Relaxed crystal structures

LaAg(IO3)4 (Cc), relaxed in r2SCAN+D4:
{"group": "Cc", "cell": {"a": 31.752, "b": 5.624, "c": 12.94, "beta": 90.49}, "sites": [["Ag", "4a", 0, 0.2144, 0], ["Ag", "4a", 0.0726, 0.259, 0.4141], ["La", "4a", 0.1163, 0.2985, 0.1183], ["La", "4a", 0.4084, 0.1923, 0.1186], ["I", "4a", 0.0288, 0.2349, 0.6605], ["I", "4a", 0.1351, 0.194, 0.8264], ["I", "4a", 0.1931, 0.2372, 0.5217], ["I", "4a", 0.232, 0.3103, 0.2533], ["I", "4a", 0.2916, 0.1803, 0.9869], ["I", "4a", 0.3311, 0.2619, 0.7223], ["I", "4a", 0.3909, 0.2971, 0.4092], ["I", "4a", 0.4723, 0.1998, 0.8222], ["O", "4a", 0.0085, 0.052, 0.3138], ["O", "4a", 0.0117, 0.4913, 0.8685], ["O", "4a", 0.051, 0.4564, 0.5719], ["O", "4a", 0.057, 0.0172, 0.1076], ["O", "4a", 0.0994, 0.3801, 0.7486], ["O", "4a", 0.1026, 0.1725, 0.9402], ["O", "4a", 0.1168, 0.096, 0.2831], ["O", "4a", 0.1478, 0.4274, 0.4885], ["O", "4a", 0.1664, 0.0523, 0.6164], ["O", "4a", 0.1856, 0.4425, 0.191], ["O", "4a", 0.1899, 0.0389, 0.4109], ["O", "4a", 0.2327, 0.4877, 0.3694], ["O", "4a", 0.2553, 0.0172, 0.0681], ["O", "4a", 0.2712, 0.4611, 0.1764], ["O", "4a", 0.2894, 0.0064, 0.8699], ["O", "4a", 0.3352, 0.444, 0.8379], ["O", "4a", 0.34, 0.0566, 0.0425], ["O", "4a", 0.3595, 0.4474, 0.6317], ["O", "4a", 0.3743, 0.0558, 0.7527], ["O", "4a", 0.4104, 0.4322, 0.9659], ["O", "4a", 0.4223, 0.333, 0.2936], ["O", "4a", 0.4271, 0.096, 0.4779], ["O", "4a", 0.4688, 0.1001, 0.6878], ["O", "4a", 0.4813, 0.3408, 0.086]]}

I2O5 (P21/c), relaxed in r2SCAN+D4:
{"group": "P2_1/c", "cell": {"a": 10.98, "b": 5.011, "c": 8.116, "beta": 107.37}, "sites": [["I", "4e", 0.1257, 0.1214, 0.2146], ["I", "4e", 0.3742, 0.6741, 0.1566], ["O", "4e", 0.0155, 0.8411, 0.1525], ["O", "4e", 0.1948, 0.0358, 0.4367], ["O", "4e", 0.4917, 0.8518, 0.3366], ["O", "4e", 0.3099, 0.4908, 0.2986], ["O", "4e", 0.251, 0.9719, 0.1214]]}

AgIO3 (Pbca), relaxed in r2SCAN+D4:
{"group": "Pbca", "cell": {"a": 5.726, "b": 6.015, "c": 17.176}, "sites": [["Ag", "8c", 0.0215, 0.29, 0.9623], ["I", "8c", 1.0092, 0.1855, 0.1648], ["O", "8c", 0.8444, 0.4143, 0.1194], ["O", "8c", 0.1352, 1.093, 0.0718], ["O", "8c", 0.2516, 0.3379, 0.2076]]}

I2O5 (Pbcn), relaxed in r2SCAN+D4:
{"group": "Pbcn", "cell": {"a": 12.421, "b": 5.565, "c": 6.152}, "sites": [["I", "8d", 0.1381, 0.7516, 0.334], ["O", "4c", 0, 0.8951, 0.25], ["O", "8d", 0.1933, 1.03, 0.4412], ["O", "8d", 0.0924, 0.6263, 0.5823]]}

I2O5 (Cmc21), relaxed in r2SCAN+D4:
{"group": "Cmc2_1", "cell": {"a": 12.83, "b": 5.506, "c": 6.316}, "sites": [["I", "8b", 0.14, 0.7598, 0.293], ["O", "4a", 0, 0.8815, 0.221], ["O", "8b", 0.1889, 1.0471, 0.3911], ["O", "8b", 0.107, 0.6212, 0.5365]]}

La2O(IO3)(IO4) (Pca21), relaxed in r2SCAN+D4:
{"group": "Pca2_1", "cell": {"a": 5.819, "b": 21.776, "c": 5.862}, "sites": [["La", "4a", 0.4906, 0.0556, 0], ["La", "4a", 0.5038, 0.304, 0.8829], ["I", "4a", -0.0171, 0.1874, 0.9614], ["I", "4a", 0.0067, 0.433, 0.8692], ["O", "4a", 0.2438, 0.9964, 0.2499], ["O", "4a", 0.1555, 0.1217, 0.8628], ["O", "4a", 0.8559, 0.1416, 0.1934], ["O", "4a", 0.2151, 0.2337, 0.1077], ["O", "4a", 0.761, 0.2625, 0.1167], ["O", "4a", 0.1302, 0.3607, 0.7691], ["O", "4a", 0.8497, 0.3966, 0.1049], ["O", "4a", 0.2449, 0.4676, 0.0236]]}

La2O(IO3)(IO4) (Pc), relaxed in r2SCAN+D4:
{"group": "Pc", "cell": {"a": 16.408, "b": 5.795, "c": 5.853, "beta": 92.58}, "sites": [["La", "2a", 0.0737, 0.2427, 0.0084], ["La", "2a", 0.4023, 0.2555, 0.93], ["La", "2a", 0.9254, 0.7442, 0.9902], ["I", "2a", 0.2464, 0.7323, 0.9892], ["I", "2a", 0.5708, 0.7517, 0.9332], ["I", "2a", 0.7482, 0.2537, 0.9555], ["O", "2a", 0.9927, 0.995, 0.2463], ["O", "2a", 0.1583, 0.907, 0.881], ["O", "2a", 0.1832, 0.602, 0.2089], ["O", "2a", 0.3068, 0.9655, 0.1452], ["O", "2a", 0.343, 0.5119, 0.1555], ["O", "2a", 0.4742, 0.8795, 0.824], ["O", "2a", 0.5191, 0.5876, 0.1549], ["O", "2a", 0.6148, 0.9857, 0.1029], ["O", "2a", 0.0018, 0.494, 0.2503], ["O", "2a", 0.8416, 0.3836, 0.8625], ["O", "2a", 0.7991, 0.1001, 0.1962], ["O", "2a", 0.6983, 0.488, 0.1048]]}

La2O(IO3)(IO4) (Cc), relaxed in r2SCAN+rVV10:
{"group": "Cc", "cell": {"a": 8.018, "b": 33.555, "c": 5.798, "beta": 135.12}, "sites": [["La", "4a", 0.5398, 0.0455, 0.062], ["La", "4a", 0.5, 0.1209, 0.5], ["La", "4a", -0.0113, 0.1218, 0.4988], ["I", "4a", 0.0512, 0.0434, 0.0645], ["I", "4a", -0.0049, 0.2067, 0.9796], ["I", "4a", 0.4937, 0.2059, 0.9758], ["O", "4a", 0.3198, 0.014, 0.2779], ["O", "4a", 0.891, 0.0058, 1.0999], ["O", "4a", 0.2132, 0.0739, 0.4492], ["O", "4a", 0.7249, 0.0893, 0.9934], ["O", "4a", 0.2513, 0.0833, 0.9942], ["O", "4a", 0.7441, 0.0886, 0.4968], ["O", "4a", 0.1298, 0.1603, 0.0172], ["O", "4a", 0.3557, 0.1601, 0.7382], ["O", "4a", 0.8265, 0.1803, 0.0411], ["O", "4a", 0.6581, 0.1795, 0.3666], ["O", "4a", 0.2276, 0.2299, 0.3797], ["O", "4a", 0.2568, 0.2293, 0.9099]]}

La2O(IO3)(IO4) (Cc), relaxed in r2SCAN+D4:
{"group": "Cc", "cell": {"a": 8.061, "b": 33.643, "c": 5.816, "beta": 135.22}, "sites": [["La", "4a", 0.5398, 0.0461, 0.062], ["La", "4a", 0.5019, 0.1209, 0.5008], ["La", "4a", -0.0107, 0.1217, 0.4992], ["I", "4a", 0.0561, 0.043, 0.0676], ["I", "4a", -0.0041, 0.2064, 0.9787], ["I", "4a", 0.4939, 0.2056, 0.9741], ["O", "4a", 0.3252, 0.0141, 0.2838], ["O", "4a", 0.8976, 0.0059, 0.1034], ["O", "4a", 0.2131, 0.074, 0.4469], ["O", "4a", 0.7226, 0.0897, 0.9935], ["O", "4a", 0.2542, 0.0834, 0.9945], ["O", "4a", 0.7458, 0.0887, 0.4988], ["O", "4a", 0.1326, 0.1604, 0.0177], ["O", "4a", 0.3541, 0.1602, 0.734], ["O", "4a", 0.8273, 0.1799, 0.0371], ["O", "4a", 0.6592, 0.1791, 0.3636], ["O", "4a", 0.2255, 0.2299, 0.3759], ["O", "4a", 0.261, 0.2293, 0.9119]]}

La2O(IO3)(IO4) (Pc), relaxed in r2SCAN+rVV10:
{"group": "Pc", "cell": {"a": 5.748, "b": 22.602, "c": 5.578, "beta": 86.97}, "sites": [["La", "2a", 0.522, 0.1911, 0.54], ["La", "2a", 1.001, 0.3063, 0.4901], ["La", "2a", 0.5061, 0.3077, 0.9835], ["La", "2a", 0.0155, 0.0604, 0.5331], ["I", "2a", 0.0098, 0.1915, 0.0356], ["I", "2a", 0.9833, 0.4353, 0.9918], ["I", "2a", 0.4816, 0.4338, 0.4924], ["I", "2a", 0.4995, 0.0609, 0.0369], ["O", "2a", 0.9452, 0.1449, 0.3021], ["O", "2a", 0.2116, 0.135, 0.8648], ["O", "2a", 0.2346, 0.2339, 0.2066], ["O", "2a", 0.2625, 0.2593, 0.7226], ["O", "2a", 0.7479, 0.2497, 0.2393], ["O", "2a", 0.7499, 0.2577, 0.7356], ["O", "2a", 0.885, 0.3655, 0.1233], ["O", "2a", 0.3839, 0.3662, 0.3518], ["O", "2a", 0.2215, 0.3955, 0.8201], ["O", "2a", 0.7092, 0.3947, 0.6519], ["O", "2a", 0.1508, 0.4689, 0.225], ["O", "2a", 0.6569, 0.469, 0.2459], ["O", "2a", 0.4459, 0.1075, 0.3021], ["O", "2a", 0.7118, 0.1158, 0.8503], ["O", "2a", 0.7409, 0.0199, 0.1764], ["O", "2a", 0.2389, 0.0094, 0.2163]]}

La2O(IO3)(IO4) (P21/c), relaxed in r2SCAN+rVV10:
{"group": "P2_1/c", "cell": {"a": 5.656, "b": 5.844, "c": 33.524, "beta": 92.58}, "sites": [["La", "4e", 0.4876, 0.1995, 0.0457], ["La", "4e", 0.4761, 0.6745, 0.1215], ["La", "4e", 0.9627, 0.1907, 0.1217], ["I", "4e", 0.9969, 0.6907, 0.0432], ["I", "4e", 0.9893, 0.6592, 0.2068], ["I", "4e", 0.4874, 0.1553, 0.2058], ["O", "4e", 0.2254, 0.6337, 0.0064], ["O", "4e", 0.7992, 0.8782, 0.0117], ["O", "4e", 0.1775, 0.9068, 0.0729], ["O", "4e", 0.6837, 0.9541, 0.0915], ["O", "4e", 0.2225, 0.4163, 0.0829], ["O", "4e", 0.7117, 0.4333, 0.0883], ["O", "4e", 0.1132, 0.5641, 0.1605], ["O", "4e", 0.334, 0.054, 0.1603], ["O", "4e", 0.8153, 0.8853, 0.1807], ["O", "4e", 0.6482, 0.3795, 0.1789], ["O", "4e", 0.2304, 0.8249, 0.2305], ["O", "4e", 0.2604, 0.3255, 0.229]]}

La2O(IO3)(IO4) (Pc), relaxed in r2SCAN+D4:
{"group": "Pc", "cell": {"a": 5.79, "b": 33.722, "c": 5.664, "beta": 88.49}, "sites": [["La", "2a", 0.522, 0.1291, 0.54], ["La", "2a", 0.0003, 0.2048, 0.4918], ["La", "2a", 0.5099, 0.2056, 0.9831], ["La", "2a", 0.0161, 0.0387, 0.5286], ["La", "2a", 0.0025, 0.4632, 0.9842], ["La", "2a", 0.5022, 0.4631, 0.4871], ["I", "2a", 0.0112, 0.1274, 0.0424], ["I", "2a", 0.984, 0.2905, 0.9892], ["I", "2a", 0.4818, 0.2896, 0.4878], ["I", "2a", 0.5023, 0.0416, 0.0406], ["I", "2a", 0.983, 0.3777, 0.4877], ["I", "2a", 0.4831, 0.3779, 0.9885], ["O", "2a", 0.962, 0.0969, 0.3073], ["O", "2a", 0.2098, 0.0907, 0.8752], ["O", "2a", 0.234, 0.1577, 0.2034], ["O", "2a", 0.2695, 0.174, 0.7163], ["O", "2a", 0.7453, 0.1664, 0.2441], ["O", "2a", 0.7531, 0.1728, 0.7377], ["O", "2a", 0.886, 0.2443, 0.1243], ["O", "2a", 0.382, 0.2443, 0.3477], ["O", "2a", 0.2146, 0.2641, 0.8203], ["O", "2a", 0.7069, 0.2632, 0.6511], ["O", "2a", 0.1514, 0.3137, 0.2189], ["O", "2a", 0.6541, 0.3132, 0.2522], ["O", "2a", 0.4634, 0.0723, 0.3037], ["O", "2a", 0.7077, 0.0773, 0.8601], ["O", "2a", 0.7405, 0.0127, 0.1763], ["O", "2a", 0.2348, 0.0069, 0.2229], ["O", "2a", 0.2507, 0.5022, 0.7319], ["O", "2a", 0.7508, 0.5013, 0.74], ["O", "2a", 0.8813, 0.4237, 0.6218], ["O", "2a", 0.3828, 0.4233, 0.8516], ["O", "2a", 0.2141, 0.4044, 0.3211], ["O", "2a", 0.7096, 0.4043, 0.1487], ["O", "2a", 0.1496, 0.3546, 0.7186], ["O", "2a", 0.6525, 0.3543, 0.7507]]}
